Relaxed structures from a DFT study of Mg on Sn's site in free-standing monolayer 1T-SnSe2

They can include metastable forms and reference structures, such as a clean host or a free molecule. Learned potentials proposed many of the starting structures, and made any amorphous part.

A slab (MgSe72Sn35, charge +1, net moment 1 μB), relaxed in rev-vdW-DF2:
108
Lattice="23.0873 0 0 -11.5437 19.9942 0 0 0 19" pbc="T T F"
Se 1.968 1.124 7.699
Se 21.119 1.123 7.698
Se 5.943 1.18 7.692
Se 17.145 1.18 7.693
Se 0 4.502 7.744
Se 3.862 4.477 7.821
Se 19.226 4.476 7.821
Se 9.592 14.393 7.843
Se 13.496 14.391 7.842
Se 11.545 17.698 7.792
Se 9.654 1.1 7.887
Se 13.434 1.1 7.887
Se 11.544 4.439 7.878
Se 7.719 4.47 7.857
Se 15.368 4.469 7.857
Se -1.928 7.818 7.876
Se 1.929 7.818 7.876
Se 5.771 7.788 7.898
Se 9.618 7.758 7.885
Se 13.47 7.757 7.885
Se 17.317 7.787 7.897
Se 11.544 11.046 7.851
Se -3.853 11.128 7.934
Se 0 11.143 7.936
Se 3.854 11.129 7.934
Se 7.681 11.089 7.899
Se 15.407 11.088 7.898
Se -5.776 14.438 7.921
Se 5.777 14.439 7.921
Se -7.773 17.753 7.859
Se -3.854 17.765 7.908
Se 3.854 17.765 7.908
Se 7.773 17.754 7.859
Se -1.926 14.452 7.954
Se 1.926 14.452 7.954
Se 0 17.771 7.952
Mg -0.001 0.085 9.149
Sn 3.987 0.144 9.068
Sn 19.1 0.143 9.071
Sn -1.877 3.31 9.342
Sn 1.878 3.311 9.343
Sn 5.775 3.371 9.411
Sn 17.313 3.371 9.412
Sn 0 6.664 9.439
Sn 11.544 13.232 9.413
Sn 9.729 16.608 9.408
Sn 13.359 16.606 9.408
Sn 7.718 0.007 9.457
Sn 11.543 0.004 9.531
Sn 15.369 0.006 9.458
Sn 9.623 3.335 9.475
Sn 13.464 3.334 9.476
Sn -3.831 6.673 9.476
Sn 3.832 6.674 9.476
Sn 7.689 6.661 9.494
Sn 11.544 6.651 9.492
Sn 15.399 6.66 9.494
Sn -5.767 9.999 9.527
Sn -1.92 10.007 9.522
Sn 1.92 10.007 9.523
Sn 5.767 10 9.527
Sn 9.608 9.959 9.486
Sn 13.48 9.958 9.485
Sn -3.854 13.339 9.548
Sn 3.854 13.34 9.549
Sn 7.714 13.318 9.499
Sn 15.375 13.317 9.498
Sn -5.81 16.666 9.493
Sn -1.934 16.661 9.55
Sn 1.934 16.662 9.55
Sn 5.81 16.666 9.494
Sn 0 13.338 9.562
Se 3.819 2.126 10.914
Se 19.269 2.126 10.915
Se 0.001 2.193 10.887
Se 7.66 2.224 11.038
Se 15.427 2.224 11.039
Se -1.922 5.514 11.013
Se 1.923 5.515 11.014
Se -5.939 18.963 10.96
Se 5.937 18.963 10.961
Se 11.544 2.234 11.099
Se 5.751 5.519 11.073
Se 9.614 5.539 11.088
Se 13.474 5.539 11.088
Se 17.336 5.519 11.073
Se -3.847 8.883 11.112
Se 0 8.863 11.097
Se 3.848 8.883 11.113
Se 7.69 8.858 11.107
Se 11.544 8.866 11.088
Se 15.397 8.858 11.107
Se -5.803 12.246 11.128
Se -1.933 12.223 11.147
Se 1.934 12.224 11.147
Se 5.804 12.247 11.129
Se 9.625 12.165 11.074
Se 13.463 12.164 11.073
Se 11.545 15.331 11.056
Se -7.794 15.62 11.069
Se -3.895 15.585 11.134
Se 3.894 15.585 11.135
Se 7.794 15.622 11.07
Se -1.963 18.902 11.124
Se 1.962 18.902 11.125
Se 0 15.568 11.157
Se -10.362 18.668 11.308
Se 10.366 18.679 11.303

A slab (MgSe72Sn35), relaxed in rev-vdW-DF2:
108
Lattice="23.0873 0 0 -11.5437 19.9942 0 0 0 19" pbc="T T F"
Se 1.956 1.117 7.707
Se 21.131 1.122 7.698
Se 5.916 1.163 7.713
Se 17.17 1.166 7.704
Se 0.002 4.503 7.709
Se 3.862 4.472 7.799
Se 7.713 4.462 7.843
Se 15.373 4.464 7.838
Se 19.226 4.475 7.794
Se -1.925 7.827 7.831
Se 1.926 7.826 7.832
Se 9.644 1.096 7.883
Se 13.443 1.096 7.88
Se 11.543 4.436 7.861
Se 5.774 7.792 7.866
Se 9.618 7.763 7.867
Se 13.469 7.764 7.866
Se 17.313 7.795 7.863
Se -3.854 11.144 7.904
Se 3.854 11.143 7.903
Se 7.687 11.105 7.892
Se 11.544 11.065 7.858
Se 15.4 11.108 7.892
Se 0.001 11.153 7.9
Se 9.594 14.424 7.902
Se 13.493 14.426 7.903
Se -5.785 14.455 7.933
Se -1.93 14.46 7.939
Se 1.93 14.459 7.937
Se 5.786 14.454 7.93
Se -7.802 17.747 7.927
Se 7.804 17.745 7.925
Se 11.542 17.662 7.853
Se -3.866 17.766 7.919
Se 0 17.772 7.942
Se 3.868 17.765 7.915
Sn 3.955 0.139 9.114
Sn 19.133 0.141 9.102
Mg -0.005 0.075 9.194
Sn -1.876 3.311 9.315
Sn 1.875 3.309 9.319
Sn 5.762 3.37 9.404
Sn 17.325 3.37 9.397
Sn -3.832 6.677 9.425
Sn 0 6.663 9.394
Sn 3.832 6.675 9.429
Sn 11.544 13.242 9.448
Sn 7.706 0.006 9.466
Sn 11.545 0.005 9.517
Sn 15.383 0.006 9.46
Sn 9.619 3.334 9.46
Sn 13.469 3.334 9.458
Sn 7.684 6.662 9.467
Sn 11.544 6.655 9.469
Sn 15.404 6.663 9.464
Sn -5.771 10.004 9.488
Sn -1.922 10.009 9.48
Sn 1.923 10.009 9.481
Sn 5.771 10.003 9.488
Sn 9.605 9.966 9.475
Sn 13.482 9.966 9.475
Sn -3.86 13.345 9.532
Sn 0.001 13.343 9.534
Sn 3.861 13.345 9.531
Sn 7.722 13.324 9.517
Sn 15.365 13.326 9.518
Sn 9.753 16.619 9.538
Sn 13.333 16.622 9.537
Sn -5.822 16.672 9.527
Sn -1.937 16.666 9.54
Sn 1.939 16.666 9.538
Sn 5.824 16.672 9.524
Se 3.815 2.147 10.919
Se 19.272 2.147 10.912
Se -0.003 2.25 10.881
Se 7.662 2.234 11.031
Se 15.427 2.234 11.025
Se -1.929 5.536 10.97
Se 1.927 5.535 10.972
Se 5.747 5.529 11.046
Se 17.341 5.529 11.041
Se 0 8.867 11.049
Se -5.917 18.966 10.99
Se 5.922 18.968 10.982
Se 11.545 2.238 11.081
Se 9.613 5.542 11.064
Se 13.476 5.542 11.062
Se -3.849 8.886 11.066
Se 3.849 8.886 11.067
Se 7.684 8.851 11.082
Se 11.544 8.859 11.069
Se 15.404 8.851 11.081
Se 9.62 12.141 11.087
Se 13.467 12.142 11.088
Se -5.793 12.23 11.113
Se -1.93 12.22 11.115
Se 1.931 12.22 11.115
Se 5.793 12.229 11.112
Se 11.544 15.29 11.137
Se -7.759 15.594 11.118
Se -3.878 15.579 11.133
Se 0.001 15.567 11.138
Se 3.88 15.579 11.131
Se 7.758 15.591 11.117
Se -1.953 18.905 11.117
Se 1.958 18.905 11.114
Se -10.342 18.713 11.302
Se 10.337 18.71 11.302

A slab (MgSe72Sn35, charge -1, net moment 1 μB), relaxed in r2SCAN+rVV10:
108
Lattice="22.8928 0 0 -11.4464 19.8258 0 0 0 19" pbc="T T F"
Se 1.945 1.099 7.888
Se 5.726 1.089 7.925
Se 9.539 1.097 7.914
Se 13.351 1.097 7.912
Se 17.165 1.09 7.919
Se 20.953 1.097 7.886
Se 0.001 4.409 7.862
Se 3.822 4.414 7.901
Se 7.629 4.409 7.915
Se 11.445 4.411 7.914
Se 15.262 4.41 7.911
Se 19.071 4.414 7.897
Se -1.91 7.719 7.895
Se 1.911 7.718 7.897
Se 5.729 7.722 7.916
Se 9.538 7.726 7.929
Se 13.353 7.727 7.928
Se 17.163 7.723 7.913
Se -3.818 11.019 7.924
Se 0 11.018 7.916
Se 3.819 11.018 7.925
Se 7.635 11.028 7.942
Se 15.257 11.029 7.941
Se -5.722 14.317 7.939
Se -1.906 14.314 7.926
Se 1.906 14.314 7.925
Se 5.722 14.317 7.938
Se 11.448 17.549 7.925
Se -7.629 17.604 7.928
Se -3.813 17.611 7.921
Se 0 17.615 7.918
Se 3.812 17.611 7.918
Se 7.63 17.604 7.922
Se 11.446 11.04 7.957
Se 9.54 14.329 7.972
Se 13.352 14.331 7.974
Sn 1.883 3.232 9.44
Sn 21.009 3.231 9.436
Sn -0.001 6.574 9.449
Sn 3.746 0 9.499
Sn 7.615 0 9.492
Sn 11.446 0.001 9.487
Sn 15.277 0.001 9.487
Sn 19.147 0.002 9.489
Sn 5.705 3.289 9.488
Sn 9.533 3.301 9.485
Sn 13.359 3.301 9.483
Sn 17.186 3.289 9.482
Sn 3.811 6.589 9.475
Sn 7.627 6.605 9.495
Sn 11.446 6.611 9.494
Sn 15.265 6.605 9.492
Sn 19.081 6.589 9.471
Sn -5.724 9.914 9.5
Sn -1.907 9.901 9.484
Sn 1.907 9.902 9.486
Sn 5.723 9.914 9.502
Sn 9.539 9.926 9.521
Sn 13.353 9.926 9.52
Sn -7.636 13.239 9.53
Sn -3.819 13.223 9.504
Sn 0 13.216 9.501
Sn 3.819 13.223 9.504
Sn 7.636 13.239 9.529
Sn -5.741 16.539 9.509
Sn -1.913 16.526 9.498
Sn 1.914 16.527 9.497
Sn 5.741 16.54 9.504
Sn 9.569 16.596 9.549
Mg -11.443 19.822 9.489
Sn 11.447 13.254 9.557
Sn -9.567 16.596 9.556
Se -1.907 5.492 11.029
Se 1.905 5.493 11.031
Se -0.001 8.789 11.049
Se 3.819 2.224 11.069
Se 7.637 2.214 11.066
Se 11.447 2.21 11.061
Se 15.256 2.214 11.062
Se 19.072 2.223 11.063
Se -0.002 2.276 11.068
Se 5.726 5.508 11.061
Se 9.541 5.509 11.066
Se 13.352 5.509 11.064
Se 17.166 5.507 11.057
Se -3.812 8.798 11.061
Se 3.811 8.799 11.064
Se 7.628 8.807 11.079
Se 11.446 8.806 11.085
Se 15.265 8.807 11.077
Se -5.716 12.107 11.087
Se -1.907 12.105 11.07
Se 1.907 12.105 11.07
Se 5.716 12.108 11.088
Se 9.535 12.109 11.11
Se 13.358 12.109 11.11
Se -7.624 15.419 11.099
Se -3.813 15.421 11.078
Se 0.001 15.421 11.071
Se 3.814 15.423 11.076
Se 7.625 15.422 11.095
Se 11.445 15.423 11.138
Se -9.508 18.738 11.104
Se -5.715 18.74 11.067
Se -1.903 18.732 11.066
Se 1.905 18.733 11.064
Se 5.717 18.741 11.061
Se 9.504 18.739 11.099

A slab (MgSe72Sn35, charge -1, net moment 1 μB), relaxed in rev-vdW-DF2:
108
Lattice="23.0873 0 0 -11.5437 19.9942 0 0 0 19" pbc="T T F"
Se 1.951 1.116 7.881
Se 5.771 1.101 7.912
Se 9.62 1.104 7.904
Se 13.467 1.104 7.902
Se 17.316 1.101 7.908
Se 21.139 1.115 7.879
Se 0.001 4.45 7.869
Se 3.845 4.445 7.901
Se 7.69 4.439 7.901
Se 11.543 4.439 7.898
Se 15.397 4.44 7.899
Se 19.242 4.446 7.899
Se -1.923 7.784 7.893
Se 1.923 7.783 7.893
Se 5.77 7.78 7.899
Se 9.616 7.781 7.899
Se 13.471 7.781 7.899
Se 17.318 7.78 7.899
Se -3.845 11.111 7.907
Se 0 11.113 7.907
Se 3.846 11.111 7.906
Se 7.694 11.114 7.906
Se 11.544 11.122 7.91
Se 15.394 11.115 7.907
Se -5.765 14.439 7.909
Se -1.92 14.437 7.913
Se 1.92 14.437 7.912
Se 5.765 14.439 7.907
Se 9.618 14.448 7.922
Se 13.471 14.449 7.924
Se 11.545 17.732 7.894
Se -7.689 17.763 7.895
Se -3.843 17.764 7.906
Se 0 17.766 7.909
Se 3.843 17.764 7.903
Se 7.69 17.763 7.891
Mg 0 -0.001 9.499
Sn 3.772 -0.001 9.504
Sn 7.677 0 9.504
Sn 11.544 0 9.503
Sn 15.411 0 9.501
Sn 19.316 0 9.498
Sn 1.888 3.262 9.481
Sn 5.749 3.317 9.505
Sn 9.612 3.328 9.497
Sn 13.475 3.328 9.496
Sn 17.338 3.317 9.502
Sn 21.199 3.262 9.477
Sn 0 6.633 9.478
Sn 3.839 6.645 9.494
Sn 19.248 6.645 9.493
Sn 7.689 6.659 9.497
Sn 11.544 6.665 9.49
Sn 15.398 6.66 9.496
Sn -5.772 9.997 9.502
Sn -1.923 9.987 9.5
Sn 1.923 9.987 9.5
Sn 5.772 9.997 9.501
Sn 9.621 10.007 9.502
Sn 13.467 10.007 9.503
Sn -7.704 13.348 9.511
Sn -3.854 13.334 9.508
Sn 0 13.329 9.514
Sn 3.855 13.334 9.506
Sn 7.705 13.348 9.509
Sn 11.544 13.36 9.523
Sn -9.655 16.732 9.521
Sn -5.794 16.676 9.502
Sn -1.931 16.665 9.509
Sn 1.932 16.666 9.508
Sn 5.795 16.677 9.498
Sn 9.656 16.732 9.518
Se 3.853 2.231 11.111
Se 7.701 2.23 11.101
Se 11.544 2.227 11.096
Se 15.387 2.23 11.099
Se 19.234 2.231 11.107
Se -0.001 2.263 11.106
Se -1.926 5.543 11.078
Se 1.926 5.544 11.079
Se 5.779 5.555 11.097
Se 9.624 5.557 11.092
Se 13.464 5.557 11.091
Se 17.309 5.555 11.095
Se -3.85 8.879 11.097
Se 0 8.871 11.092
Se 3.85 8.88 11.097
Se 7.698 8.883 11.096
Se 11.544 8.881 11.096
Se 15.389 8.883 11.096
Se -5.774 12.213 11.105
Se -1.927 12.212 11.104
Se 1.928 12.212 11.104
Se 5.775 12.214 11.104
Se 9.621 12.21 11.109
Se 13.466 12.21 11.11
Se -7.7 15.549 11.103
Se 7.7 15.549 11.101
Se 11.543 15.544 11.131
Se -3.854 15.554 11.105
Se 0.001 15.554 11.107
Se 3.855 15.554 11.103
Se -9.596 18.878 11.122
Se -5.773 18.893 11.095
Se -1.923 18.889 11.103
Se 1.925 18.889 11.102
Se 5.774 18.893 11.092
Se 9.593 18.878 11.12

A slab (MgSe72Sn35, charge -2), relaxed in rev-vdW-DF2:
108
Lattice="23.0873 0 0 -11.5437 19.9942 0 0 0 19" pbc="T T F"
Se 1.948 1.125 7.89
Se 5.774 1.103 7.921
Se 9.621 1.11 7.912
Se 13.465 1.111 7.911
Se 17.314 1.105 7.919
Se 21.137 1.126 7.891
Se 3.843 4.447 7.92
Se 7.692 4.441 7.921
Se 11.543 4.441 7.921
Se 15.395 4.441 7.92
Se 19.245 4.448 7.92
Se -0.001 4.453 7.879
Se -1.922 7.782 7.893
Se 1.922 7.782 7.892
Se 5.773 7.777 7.911
Se 9.618 7.776 7.921
Se 13.469 7.776 7.921
Se 17.314 7.777 7.912
Se -3.848 11.108 7.896
Se 0 11.111 7.89
Se 3.848 11.107 7.895
Se 7.695 11.105 7.911
Se 11.544 11.112 7.92
Se 15.393 11.106 7.912
Se -5.765 14.439 7.893
Se -1.921 14.439 7.891
Se 1.921 14.438 7.89
Se 5.765 14.438 7.891
Se 9.613 14.442 7.919
Se 13.474 14.442 7.92
Se 11.545 17.744 7.889
Se -7.685 17.767 7.88
Se -3.842 17.767 7.893
Se 0.001 17.772 7.895
Se 3.844 17.767 7.891
Se 7.687 17.767 7.877
Mg 0 0 9.501
Sn 3.756 0 9.5
Sn 7.671 -0.001 9.503
Sn 11.544 0 9.501
Sn 15.417 0 9.499
Sn 19.331 0 9.501
Sn -1.878 3.253 9.503
Sn 1.878 3.253 9.501
Sn 5.74 3.313 9.515
Sn 9.609 3.327 9.516
Sn 13.477 3.327 9.514
Sn 17.347 3.315 9.514
Sn -3.835 6.643 9.501
Sn 0 6.628 9.488
Sn 3.836 6.643 9.502
Sn 7.687 6.658 9.515
Sn 11.544 6.664 9.517
Sn 15.401 6.658 9.515
Sn -5.772 9.997 9.502
Sn -1.923 9.986 9.488
Sn 1.923 9.986 9.488
Sn 5.772 9.997 9.501
Sn 9.621 10.008 9.515
Sn 13.467 10.008 9.515
Sn -3.857 13.336 9.488
Sn 0 13.329 9.486
Sn 3.857 13.335 9.487
Sn -7.708 13.351 9.501
Sn 7.708 13.351 9.501
Sn 11.543 13.366 9.514
Sn -9.666 16.74 9.501
Sn -5.803 16.68 9.489
Sn -1.933 16.666 9.488
Sn 1.935 16.666 9.487
Sn 5.804 16.679 9.486
Sn 9.665 16.741 9.498
Se 3.858 2.225 11.123
Se 7.701 2.227 11.111
Se 11.544 2.221 11.107
Se 15.387 2.226 11.109
Se 19.231 2.228 11.123
Se 0.002 2.25 11.112
Se -1.93 5.552 11.083
Se 1.931 5.552 11.083
Se 5.779 5.555 11.11
Se 9.623 5.555 11.112
Se 13.465 5.555 11.112
Se 17.308 5.555 11.111
Se -3.849 8.887 11.091
Se 0 8.882 11.082
Se 3.849 8.888 11.091
Se 7.696 8.886 11.107
Se 11.544 8.883 11.112
Se 15.392 8.886 11.108
Se -5.771 12.217 11.091
Se -1.925 12.218 11.082
Se 1.926 12.218 11.081
Se 5.771 12.216 11.091
Se 9.622 12.212 11.11
Se 13.466 12.212 11.11
Se -7.701 15.546 11.083
Se 7.701 15.546 11.081
Se 11.542 15.541 11.122
Se -3.851 15.552 11.083
Se 0.001 15.553 11.081
Se 3.852 15.553 11.081
Se -9.594 18.869 11.112
Se -5.77 18.89 11.084
Se -1.92 18.883 11.092
Se 1.923 18.883 11.09
Se 5.771 18.89 11.081
Se 9.595 18.866 11.11
